Relaxed structures from a DFT study of these cases:
- Ge in place of one Ta atom 1.3 Å below the Al-terminated Al3Ta(110) surface
- Ge in place of one Ta atom 4.0 Å below the Al-terminated Al3Ta(110) surface

They can include metastable forms, forms that only their symmetry keeps from distorting, and reference structures, such as a clean host or a free molecule. Many lattices were held, and may come from another functional. Learned potentials proposed many of the starting structures, and made any amorphous part.

A slab (42 Al, 1 Ge and 11 Ta atoms), relaxed in rev-vdW-DF2 with the first 18 atoms held:
54
Lattice="8.5481 0 0 -4.2741 8.1571 0 0 0 24.4" pbc="T T F"
Al 2.137 1.359 5.5
Al 6.411 1.359 5.5
Al -2.137 4.079 5.5
Al 2.137 4.079 5.5
Al -2.137 6.798 5.5
Al 2.137 6.798 5.5
Ta 0 0 6.859
Al 4.274 0 6.859
Al 0 2.719 6.859
Ta 4.274 2.719 6.859
Ta 0 5.438 6.859
Al 4.274 5.438 6.859
Al 2.137 1.359 8.219
Al 6.411 1.359 8.219
Al -2.137 4.079 8.219
Al 2.137 4.079 8.219
Al -2.137 6.798 8.219
Al 2.137 6.798 8.219
Ta 4.274 0.006 9.6
Ta 0 2.713 9.6
Al 4.274 2.727 9.584
Al 0 5.438 9.596
Ta 4.274 5.438 9.63
Al 4.274 8.149 9.584
Al 2.137 1.359 10.933
Al 6.411 1.36 10.932
Al 2.146 4.087 10.946
Al 6.402 4.087 10.946
Al -2.146 6.789 10.946
Al 2.147 6.789 10.946
Al 4.275 0.01 12.296
Al 0 2.709 12.296
Ta 4.274 2.74 12.294
Ta 0 5.438 12.345
Ta 4.274 8.136 12.294
Al 4.274 5.438 12.502
Al 2.137 1.359 13.616
Al 6.411 1.36 13.616
Al 2.146 4.061 13.663
Al 6.403 4.061 13.663
Al -2.145 6.815 13.662
Al 2.146 6.815 13.663
Ta 4.275 0.023 14.978
Ta 0.001 2.696 14.978
Al 4.275 2.842 15.164
Al 0.001 5.438 15.171
Al 4.275 8.033 15.164
Al 2.139 1.361 16.239
Al 6.413 1.358 16.239
Al -1.978 4.05 16.417
Al 1.982 4.052 16.418
Ge 4.278 5.438 16.424
Al -1.978 6.826 16.418
Al 1.982 6.824 16.418

A slab (42 Al, 1 Ge and 11 Ta atoms), relaxed in rev-vdW-DF2 with the first 18 atoms held:
54
Lattice="8.5481 0 0 -4.2741 8.1571 0 0 0 24.4" pbc="T T F"
Al 2.137 1.359 5.5
Al 6.411 1.359 5.5
Al -2.137 4.079 5.5
Al 2.137 4.079 5.5
Al -2.137 6.798 5.5
Al 2.137 6.798 5.5
Ta 0 0 6.859
Al 4.274 0 6.859
Al 0 2.719 6.859
Ta 4.274 2.719 6.859
Ta 0 5.438 6.859
Al 4.274 5.438 6.859
Al 2.137 1.359 8.219
Al 6.411 1.359 8.219
Al -2.137 4.079 8.219
Al 2.137 4.079 8.219
Al -2.137 6.798 8.219
Al 2.137 6.798 8.219
Ta 4.274 0 9.636
Ta 0 2.697 9.625
Al 4.274 2.726 9.581
Al 0 5.431 9.581
Ta 4.274 5.46 9.625
Al 0 0 9.71
Al 2.136 1.385 10.922
Al 6.412 1.385 10.922
Al -2.138 6.772 10.921
Al 2.138 6.772 10.921
Al -2.137 4.078 10.96
Al 2.137 4.079 10.96
Al 4.273 0 12.323
Al -0.001 2.67 12.333
Ta 4.274 2.695 12.307
Ta 0 5.462 12.307
Al 4.274 5.487 12.333
Ge -0.001 0 13.388
Al 2.215 1.415 13.729
Al 6.332 1.415 13.729
Al -2.138 4.079 13.67
Al 2.137 4.079 13.67
Al -2.058 6.743 13.728
Al 2.057 6.743 13.729
Ta 4.274 0 15.019
Ta -0.001 2.64 15.053
Ta 4.274 5.518 15.053
Al 4.273 2.782 15.252
Al -0.001 5.376 15.253
Al -0.001 0 16.006
Al -2.138 4.079 16.342
Al 2.136 4.079 16.342
Al 2.218 1.385 16.373
Al 6.328 1.385 16.373
Al -2.056 6.772 16.373
Al 2.055 6.772 16.373
